Relaxed surfaces of ScBiSe3 (Pnma)

Miller indices refer to the conventional cell with roughly a = 9.9 Å, b = 4.0 Å, c = 13.8 Å. A slab's termination, or an adsorbate's site, needn't be the most stable one. Unless it was free, the lattice is the bulk crystal's, which may come from another functional.

A (210) slab (16 Bi, 16 Sc and 48 Se atoms), relaxed in r2SCAN:
80
Lattice="12.725 0 0 0 13.7549 0 0 0 26.2952" pbc="T T F"
Se 8.225 8.268 7.461
Se 1.862 12.364 7.461
Se 5.073 10.002 7.634
Se 11.436 10.63 7.634
Bi 2.501 9.566 7.907
Bi 8.863 11.067 7.907
Se 12.038 7.346 8.201
Se 5.676 13.286 8.201
Sc 5.83 7.639 8.536
Sc 12.193 12.994 8.536
Se 9.673 0.168 8.694
Se 3.311 6.709 8.694
Sc 3.121 0.319 8.965
Sc 9.484 6.558 8.965
Se 0.744 1.51 9.254
Bi 6.844 1.645 9.284
Bi 0.482 5.232 9.284
Se 7.106 5.367 9.254
Se 4.256 2.765 9.457
Se 10.619 4.112 9.457
Se 2.241 9.854 10.601
Se 8.604 10.779 10.601
Bi 12.336 9.065 10.724
Bi 5.973 11.567 10.724
Se 5.734 8.471 10.995
Se 12.096 12.162 10.995
Sc 3.317 7.392 11.292
Sc 9.68 13.24 11.292
Se 9.536 7.261 11.462
Se 3.173 13.371 11.462
Se 7.025 0.316 11.705
Sc 0.595 0.628 11.692
Sc 6.958 6.249 11.692
Se 0.663 6.562 11.705
Bi 4.144 2.258 12.139
Bi 10.507 4.62 12.139
Se 10.916 1.562 12.449
Se 4.554 5.315 12.449
Se 1.582 2.875 12.734
Se 7.945 4.002 12.734
Se 12.476 9.753 13.562
Se 6.113 10.88 13.562
Se 3.142 8.44 13.846
Se 9.504 12.193 13.846
Bi 9.914 9.135 14.156
Bi 3.551 11.497 14.156
Se 7.033 7.193 14.59
Sc 0.738 7.506 14.603
Sc 7.1 13.127 14.603
Se 0.67 13.439 14.59
Se 4.522 0.384 14.833
Se 10.885 6.494 14.833
Sc 10.741 0.515 15.003
Sc 4.378 6.363 15.003
Se 8.324 1.593 15.3
Se 1.962 5.284 15.3
Bi 1.722 2.187 15.571
Bi 8.084 4.69 15.571
Se 11.817 2.976 15.694
Se 5.454 3.901 15.694
Se 9.801 9.643 16.838
Se 3.439 10.99 16.838
Se 0.589 8.388 17.041
Bi 7.214 8.523 17.011
Bi 0.851 12.109 17.011
Se 6.952 12.245 17.041
Sc 10.937 7.197 17.33
Sc 4.574 13.436 17.33
Se 4.384 7.046 17.602
Se 10.747 13.587 17.602
Sc 8.228 0.761 17.76
Sc 1.865 6.116 17.76
Se 2.019 0.468 18.094
Se 8.382 6.409 18.094
Bi 11.557 2.688 18.389
Bi 5.194 4.189 18.389
Se 8.985 3.125 18.661
Se 2.622 3.753 18.661
Se 5.833 1.391 18.834
Se 12.196 5.486 18.834

A (311) slab (20 Bi, 20 Sc and 60 Se atoms), relaxed in r2SCAN:
100
Lattice="14.3247 0 0 -3.351 15.1888 0 0 0 29.0788" pbc="T T F"
Se 11.441 0.14 7.716
Bi 11.825 2.715 7.756
Se 10.544 12.65 8.4
Bi 7.777 11.509 8.582
Se 8.834 9.121 8.806
Se -0.085 2.639 8.905
Se 7.757 5.689 8.869
Se 5.155 10.284 8.885
Sc 10.347 15.185 9.139
Sc 6.482 8.076 9.408
Bi 10.381 6.009 9.896
Se 4.386 6.481 9.918
Se 11.957 9.344 10.039
Se 10.548 3.286 10.106
Se 7.319 1.951 10.199
Sc 5.968 4.414 10.312
Sc -2.25 12.113 10.403
Se 3.704 2.882 10.538
Se -1.654 14.714 10.467
Bi 6.205 14.623 10.848
Bi 5.237 0.585 11.099
Se 7.527 12.233 11.205
Se 3.802 13.287 11.336
Se 12.444 0.455 11.358
Sc 13.018 3.131 11.403
Se -1.175 5.808 11.356
Sc 5.146 10.862 11.513
Se 0.184 11.619 11.542
Bi -0.361 8.829 11.691
Se 6.734 8.712 11.906
Bi 9.799 9.156 12.234
Se 9.522 6.383 12.406
Sc 4.65 7.214 12.392
Se 3.148 9.392 12.458
Sc -3.038 15.023 12.635
Se 10.851 12.262 12.699
Se 6.103 4.855 12.86
Se 0.659 2.465 13.1
Se 2.396 5.893 13.111
Bi 8.439 2.444 13.222
Bi 3.59 3.453 13.198
Se 9.661 0.007 13.515
Se 11.429 3.327 13.599
Se 6 1.023 13.74
Sc 11.918 5.928 13.727
Se 12.167 8.749 13.817
Bi -0.924 11.989 14.005
Sc 4.046 13.756 14.076
Se 5.618 11.616 14.167
Se -0.928 14.686 14.226
Se 8.55 9.244 14.853
Se 2.005 12.315 14.911
Sc 3.576 10.175 15.003
Bi 8.546 11.941 15.074
Se 4.974 7.719 15.338
Se 9.78 15.181 15.262
Sc 13.38 2.814 15.352
Se -0.456 5.415 15.479
Se 1.313 8.735 15.564
Bi 7.384 5.289 15.881
Bi 2.535 6.297 15.857
Se 8.578 2.849 15.968
Se 10.315 6.277 15.979
Se 4.871 3.887 16.219
Sc 10.66 8.908 16.444
Se 11.096 11.668 16.38
Se 4.474 14.539 16.621
Sc 6.324 1.528 16.686
Se 1.452 2.359 16.673
Bi -2.176 14.775 16.845
Se 4.24 0.03 17.173
Bi 7.983 15.102 17.388
Se 7.438 12.311 17.537
Sc 2.477 13.069 17.566
Se 12.149 2.934 17.723
Sc 12.28 5.611 17.676
Se -1.47 8.287 17.721
Se 3.821 10.644 17.742
Se 0.096 11.698 17.873
Bi 5.737 8.157 17.98
Bi 1.417 9.308 18.231
Se 7.269 5.86 18.541
Se 9.277 9.217 18.612
Sc 9.873 11.818 18.676
Sc 5.006 4.328 18.767
Se 3.655 6.791 18.88
Se 0.425 5.456 18.973
Se 9.99 14.587 19.04
Se 6.588 2.261 19.161
Bi 0.592 2.733 19.183
Sc 4.491 0.666 19.671
Sc 11.601 8.746 19.939
Se 3.216 3.053 20.21
Se 11.059 6.103 20.174
Se 2.467 13.647 20.193
Se -1.212 14.809 20.273
Bi -0.155 12.422 20.496
Se 11.403 11.28 20.679
Bi -0.852 6.027 21.323
Se -0.467 8.602 21.363

A (101) slab (8 Bi, 8 Sc and 24 Se atoms), relaxed in r2SCAN:
40
Lattice="4.0001 0 0 0 16.9446 0 0 0 32.8102" pbc="T T F"
Bi 1 15.572 7.726
Se 3 0.437 8.118
Se 1 6.883 9.536
Bi 1 4.257 9.991
Se 1 14.585 10.127
Sc 3 16.432 10.892
Se 1 1.196 11.291
Sc 3 7.212 11.445
Se 3 9.791 11.497
Se 3 4.417 11.814
Se 1 12.517 13.057
Se 1 7.105 13.276
Sc 1 9.781 13.254
Se 3 15.76 13.376
Sc 1 0.545 13.891
Se 3 2.255 14.803
Bi 3 12.781 14.924
Se 3 10.055 15.25
Bi 1 4.85 15.499
Se 1 16.268 16.338
Se 3 6.456 16.472
Bi 3 0.929 17.311
Se 1 12.668 17.56
Bi 1 9.943 17.886
Se 1 3.524 18.007
Sc 3 5.235 18.919
Se 1 6.963 19.435
Se 3 15.618 19.535
Sc 3 12.942 19.556
Se 3 10.207 19.753
Se 1 1.362 20.996
Se 1 12.932 21.313
Sc 1 15.512 21.365
Se 3 4.583 21.519
Sc 1 6.291 21.918
Se 3 8.139 22.683
Bi 3 1.522 22.819
Se 3 15.841 23.274
Se 1 5.342 24.692
Bi 3 7.151 25.085
